Relaxed structures: Fm-3m TbTe(100) on Fm-3m Cu(111)

4 cells of TbTe(100) on 14 of Cu(111), with [011] along [1-21]; the film is strained by +1.7% and +0.6% in the plane and −0.1% along its normal. The learned potential PET-MAD placed the film on the substrate, for up to three pairs of terminations. DFT then relaxed up to 6 Å on each side of the interface, with the rest of the substrate held and the rest of the film rigid, and the same atoms of each slab alone.

The interface (84 Cu, 16 Tb and 16 Te atoms), relaxed in r2SCAN+rVV10:
116
Lattice="0 4.3716 0 -17.6675 0 0 0 0 35.84" pbc="T T F"
Cu -16.405 0.724 6.814
Cu -13.881 0.724 6.814
Cu -11.357 0.724 6.814
Cu -8.833 0.724 6.814
Cu -6.309 0.724 6.814
Cu -3.785 0.724 6.814
Cu -1.261 0.724 6.814
Cu -15.143 2.909 6.814
Cu -12.619 2.909 6.814
Cu -10.095 2.909 6.814
Cu -7.571 2.909 6.814
Cu -5.047 2.909 6.814
Cu -2.523 2.909 6.814
Cu 0.001 2.909 6.814
Cu -15.144 1.452 8.842
Cu -12.62 1.452 8.842
Cu -10.096 1.452 8.842
Cu -7.572 1.452 8.842
Cu -5.048 1.452 8.842
Cu -2.524 1.452 8.842
Cu 0 1.452 8.842
Cu -16.406 3.638 8.842
Cu -13.882 3.638 8.842
Cu -11.358 3.638 8.842
Cu -8.834 3.638 8.842
Cu -6.31 3.638 8.842
Cu -3.786 3.638 8.842
Cu -1.262 3.638 8.842
Cu -17.663 0.002 10.874
Cu -15.139 0.002 10.874
Cu -12.615 0.002 10.874
Cu -10.091 0.002 10.874
Cu -7.567 0.002 10.874
Cu -5.043 0.002 10.874
Cu -2.519 0.002 10.874
Cu -16.401 2.188 10.874
Cu -13.877 2.188 10.874
Cu -11.353 2.188 10.874
Cu -8.829 2.188 10.874
Cu -6.305 2.188 10.874
Cu -3.781 2.188 10.874
Cu -1.257 2.188 10.874
Cu -16.398 0.743 12.924
Cu -13.877 0.733 12.923
Cu -11.353 0.746 12.923
Cu -8.829 0.732 12.922
Cu -6.308 0.743 12.924
Cu -3.781 0.737 12.921
Cu -1.258 0.737 12.922
Cu -17.663 2.919 12.922
Cu -15.136 2.93 12.934
Cu -12.617 2.925 12.926
Cu -10.088 2.924 12.927
Cu -7.57 2.929 12.933
Cu -5.044 2.92 12.922
Cu -2.519 2.932 12.936
Cu -11.353 3.665 14.938
Cu -6.296 3.66 14.95
Cu -5.035 1.443 14.972
Cu -0.003 1.441 14.974
Cu -15.123 1.473 14.961
Cu -12.636 1.46 14.966
Cu -10.07 1.459 14.965
Cu -7.585 1.474 14.96
Cu -2.521 1.473 14.952
Cu -16.411 3.658 14.952
Cu -13.867 3.652 14.991
Cu -8.838 3.65 14.992
Cu -3.8 3.652 14.971
Cu -1.239 3.65 14.969
Cu -11.353 2.197 16.928
Cu -15.148 0.027 16.994
Cu -7.56 0.028 16.998
Cu -2.52 0.025 16.963
Cu -16.399 2.186 16.965
Cu -6.308 2.188 16.959
Cu -3.772 2.196 17.029
Cu -1.269 2.193 17.021
Cu -12.6 0.015 17.066
Cu -10.106 0.018 17.055
Cu -13.883 2.228 17.112
Cu -8.826 2.23 17.118
Cu -17.659 4.346 17.147
Cu -5.051 4.35 17.142
Tb -15.746 3.183 19.473
Tb -11.326 3.15 19.465
Tb -6.908 3.174 19.472
Tb -2.494 3.204 19.466
Te -13.537 0.995 20.052
Te -9.117 0.994 20.052
Te -4.701 0.994 20.061
Te -0.286 0.997 20.061
Te -15.738 3.169 23.012
Te -11.322 3.176 23.005
Te -6.907 3.17 23.01
Te -2.489 3.162 23.009
Tb -13.527 0.985 23.075
Tb -9.11 0.987 23.076
Tb -4.695 0.968 23.08
Tb -0.276 0.967 23.079
Te -13.54 1.009 26.042
Te -9.123 1.009 26.042
Te -4.706 1.009 26.042
Te -0.289 1.009 26.042
Tb -15.749 3.192 26.426
Tb -11.332 3.192 26.426
Tb -6.915 3.192 26.426
Tb -2.499 3.192 26.426
Tb -13.548 1.009 28.962
Tb -9.132 1.009 28.962
Tb -4.715 1.009 28.962
Tb -0.298 1.009 28.962
Te -15.756 3.194 29.538
Te -11.339 3.194 29.538
Te -6.922 3.194 29.538
Te -2.506 3.194 29.538

The strained slab of Fm-3m TbTe(100) alone (16 Tb and 16 Te atoms), relaxed in r2SCAN+rVV10:
32
Lattice="0 4.3716 0 -17.6675 0 0 0 0 23.04" pbc="T T F"
Te -13.487 1.004 6.563
Te -9.07 1.004 6.564
Te -4.653 1.003 6.561
Te -0.237 1.004 6.566
Tb -15.695 3.19 7.239
Tb -11.279 3.189 7.239
Tb -6.859 3.19 7.239
Tb -2.446 3.189 7.24
Tb -13.484 1.004 9.675
Tb -9.068 1.004 9.675
Tb -4.652 1.004 9.672
Tb -0.234 1.004 9.677
Te -15.693 3.19 10.219
Te -11.276 3.19 10.219
Te -6.86 3.19 10.219
Te -2.444 3.19 10.219
Te -13.484 1.011 12.943
Te -9.067 1.011 12.943
Te -4.651 1.011 12.943
Te -0.234 1.011 12.943
Tb -15.694 3.194 13.327
Tb -11.277 3.194 13.327
Tb -6.86 3.194 13.327
Tb -2.443 3.194 13.327
Tb -13.493 1.011 15.864
Tb -9.076 1.011 15.864
Tb -4.659 1.011 15.864
Tb -0.242 1.011 15.864
Te -15.7 3.196 16.439
Te -11.283 3.196 16.439
Te -6.867 3.196 16.439
Te -2.45 3.196 16.439
